Relaxed surfaces of ZnK2Se2 (Ibam)

Miller indices refer to the conventional cell with roughly a = 7.0 Å, b = 12.9 Å, c = 6.5 Å. A slab's termination, or an adsorbate's site, needn't be the most stable one. Unless it was free, the lattice is the bulk crystal's, which may come from another functional.

A (010) slab (8 K, 8 Se and 4 Zn atoms), relaxed in r2SCAN+rVV10:
20
Lattice="6.401 0 0 0 6.8506 0 0 0 25.8782" pbc="T T F"
K 3.2 1.271 7.793
K 0 5.579 7.793
Se 0 2.088 8.284
Se 3.2 4.763 8.284
Zn 1.6 3.425 9.664
Zn 4.801 3.425 9.664
Se 3.2 2.105 11.036
Se 0 4.746 11.036
K 0 1.194 11.551
K 3.2 5.656 11.551
K 3.2 2.231 14.327
K 0 4.62 14.327
Se 0 1.32 14.843
Se 3.2 5.53 14.843
Zn 1.6 0 16.214
Zn 4.801 0 16.214
Se 3.2 1.337 17.594
Se 0 5.513 17.594
K 0 2.154 18.085
K 3.2 4.697 18.085

A (110) slab (12 K, 12 Se and 6 Zn atoms), relaxed in r2SCAN+rVV10:
30
Lattice="6.401 0 0 3.2005 7.3896 0 0 0 33.4052" pbc="T T F"
K 6.401 0.598 7.938
Se 3.2 0.557 8.815
K 6.401 4.698 9.607
Se 3.2 5.579 10.102
Zn 4.823 7.38 10.655
Zn 7.979 7.38 10.655
Se 6.401 1.835 11.145
K 3.2 2.723 11.661
Se 6.401 6.785 12.476
K 3.2 6.75 13.492
K 6.401 3.796 13.856
Se 3.2 3.771 14.888
K 3.2 0.474 15.611
Se 6.401 1.346 16.177
Zn 1.604 3.175 16.703
Zn 4.797 3.175 16.703
Se 6.401 5.005 17.228
K 3.2 5.877 17.794
Se 3.2 2.58 18.517
K 6.401 2.555 19.55
K 6.401 6.99 19.913
Se 3.2 6.955 20.929
K 3.2 3.628 21.744
Se 6.401 4.516 22.261
Zn 4.779 6.36 22.75
Zn 8.023 6.36 22.75
Se 3.2 0.772 23.303
K 6.401 1.653 23.799
Se 3.2 5.794 24.59
K 6.401 5.753 25.467

A (130) slab (12 K, 12 Se and 6 Zn atoms), relaxed in r2SCAN+rVV10:
30
Lattice="6.401 0 0 3.2005 12.1848 0 0 0 28.5023" pbc="T T F"
K 6.401 5.37 7.869
Se 3.2 5.53 8.735
Se 6.401 7.741 10.176
K 3.2 8.646 10.157
Zn 1.608 5.857 10.623
Zn 4.793 5.857 10.623
K 3.2 2.982 10.926
Se 6.401 4.002 10.933
K 6.401 10.643 11.602
Se 3.2 11.112 12.377
Se 3.2 6.208 12.501
K 6.401 6.694 13.396
Se 3.2 1.182 13.695
K 6.401 2.25 13.694
Zn 4.762 11.555 14.251
Zn 8.04 11.555 14.251
K 3.2 8.675 14.808
Se 6.401 9.743 14.808
K 3.2 4.231 15.106
Se 6.401 4.717 16.001
Se 3.2 11.997 16.125
K 3.2 0.282 16.9
Se 3.2 6.923 17.569
K 6.401 7.943 17.576
Zn 1.593 5.068 17.879
Zn 4.808 5.068 17.879
K 6.401 2.279 18.345
Se 3.2 3.184 18.326
Se 6.401 5.395 19.767
K 3.2 5.555 20.633

A (100) slab (16 K, 16 Se and 8 Zn atoms), relaxed in r2SCAN+rVV10:
40
Lattice="6.401 0 0 0 13.0956 0 0 0 30.3018" pbc="T T F"
K 0 4.709 7.842
K 3.2 8.387 7.842
Se 3.2 5.198 8.581
Se 0 7.898 8.581
Zn 1.6 6.548 9.939
Zn 4.801 6.548 9.939
Se 0 5.148 11.241
Se 3.2 7.948 11.241
K 0 1.865 11.359
K 3.2 11.23 11.359
K 3.2 4.603 12.11
K 0 8.492 12.11
Se 3.2 1.341 12.199
Se 0 11.754 12.199
Zn 1.6 0 13.55
Zn 4.801 0 13.55
K 0 4.647 14.576
K 3.2 8.449 14.576
Se 0 1.379 14.874
Se 3.2 11.717 14.874
Se 3.2 5.169 15.428
Se 0 7.927 15.428
K 3.2 1.901 15.726
K 0 11.194 15.726
Zn 1.6 6.548 16.752
Zn 4.801 6.548 16.752
Se 0 5.206 18.102
Se 3.2 7.889 18.102
K 0 1.945 18.192
K 3.2 11.151 18.192
K 3.2 4.683 18.943
K 0 8.413 18.943
Se 3.2 1.4 19.061
Se 0 11.696 19.061
Zn 1.6 0 20.363
Zn 4.801 0 20.363
Se 0 1.35 21.721
Se 3.2 11.745 21.721
K 3.2 1.839 22.46
K 0 11.257 22.46
